Relaxed structures: Cd3F2Br4

Films of Cd3F2Br4 with (100) faces were cut to different thicknesses. Each has the bulk's composition, and bare surfaces. Indices refer to the conventional cell of the ordered crystal (I4/mmm). The in-plane lattice was held at the bulk's, and all atoms relaxed.

Cd3F2Br4 (I4/mmm), relaxed in PBE (VASP):
{"group": "I4/mmm", "cell": {"a": 8.111, "c": 8.638}, "sites": [["Br", "8h", 0.2345, 0.2345, 0.5], ["Cd", "2b", 0, 0, 0.5], ["Cd", "4c", 0, 0.5, 0], ["F", "4d", 0, 0.5, 0.25]]}

The (100) surface of Cd3F2Br4 (I4/mmm), 4.1 Å film, relaxed in PBE (VASP):
9
Lattice="8.111 0 0 0 8.6377 0 0 0 16.7948" pbc="T T F"
Br 2.072 0 6.555
Br 6.04 0 6.555
Cd 0 0 8.397
Cd 4.056 0 8.397
F 0 2.36 8.397
Cd 0 4.319 8.397
F 0 6.278 8.397
Br 2.072 0 10.24
Br 6.04 0 10.24

The (100) surface of Cd3F2Br4 (I4/mmm), 8.1 Å film, relaxed in PBE (VASP):
18
Lattice="8.111 0 0 0 8.6377 0 0 0 20.8462" pbc="T T F"
Br 2.115 0 6.237
Br 5.996 0 6.237
Cd 0 0 7.879
Cd 4.056 0 8.037
F 0 2.316 8.164
F 0 6.322 8.164
Cd 0 4.319 8.887
Br 2.143 0 10.012
Br 5.968 0 10.012
Br 1.912 4.319 10.834
Br 6.199 4.319 10.834
Cd 4.056 0 11.959
F 4.056 2.003 12.682
F 4.056 6.635 12.682
Cd 0 4.319 12.81
Cd 4.056 4.319 12.968
Br 1.941 4.319 14.609
Br 6.17 4.319 14.609

The (100) surface of Cd3F2Br4 (I4/mmm), 12.2 Å film, relaxed in PBE (VASP):
27
Lattice="8.111 0 0 0 8.6377 0 0 0 24.8976" pbc="T T F"
Br 2.164 0 6.486
Br 5.947 0 6.486
F 0 2.308 8.048
F 0 6.33 8.048
Cd 0 0 8.057
Cd 4.056 0 8.364
Cd 0 4.319 8.563
Br 2.129 0 10.281
Br 5.983 0 10.281
Br 1.911 4.319 10.552
Br 6.2 4.319 10.552
Cd 4.056 0 12.449
F 4.056 2.191 12.449
Cd 0 4.319 12.449
Cd 4.056 4.319 12.449
F 4.056 6.447 12.449
Br 1.911 4.319 14.346
Br 6.2 4.319 14.346
Br 2.129 0 14.617
Br 5.983 0 14.617
Cd 0 4.319 16.335
Cd 4.056 0 16.534
Cd 0 0 16.84
F 0 2.308 16.85
F 0 6.33 16.85
Br 2.164 0 18.411
Br 5.947 0 18.411

The (100) surface of Cd3F2Br4 (I4/mmm), 16.2 Å film, relaxed in PBE (VASP):
36
Lattice="8.111 0 0 0 8.6377 0 0 0 28.949" pbc="T T F"
Br 2.127 0 6.278
Br 5.984 0 6.278
Cd 0 0 7.902
Cd 4.056 0 8.101
F 0 2.317 8.098
F 0 6.321 8.098
Cd 0 4.319 8.754
Br 2.149 0 10.061
Br 5.962 0 10.061
Br 1.892 4.319 10.734
Br 6.219 4.319 10.734
Cd 4.056 0 12.095
F 4.056 2.154 12.452
F 4.056 6.484 12.452
Cd 0 4.319 12.678
Cd 4.056 4.319 12.721
Br 2.128 0 14.416
Br 5.983 0 14.416
Br 1.928 4.319 14.533
Br 6.183 4.319 14.533
Cd 0 0 16.228
Cd 4.056 0 16.271
F 0 2.165 16.497
F 0 6.473 16.497
Cd 0 4.319 16.854
Br 2.163 0 18.215
Br 5.948 0 18.215
Br 1.906 4.319 18.888
Br 6.205 4.319 18.888
Cd 4.056 0 20.195
Cd 0 4.319 20.848
F 4.056 2.002 20.851
F 4.056 6.636 20.851
Cd 4.056 4.319 21.047
Br 1.929 4.319 22.671
Br 6.182 4.319 22.671
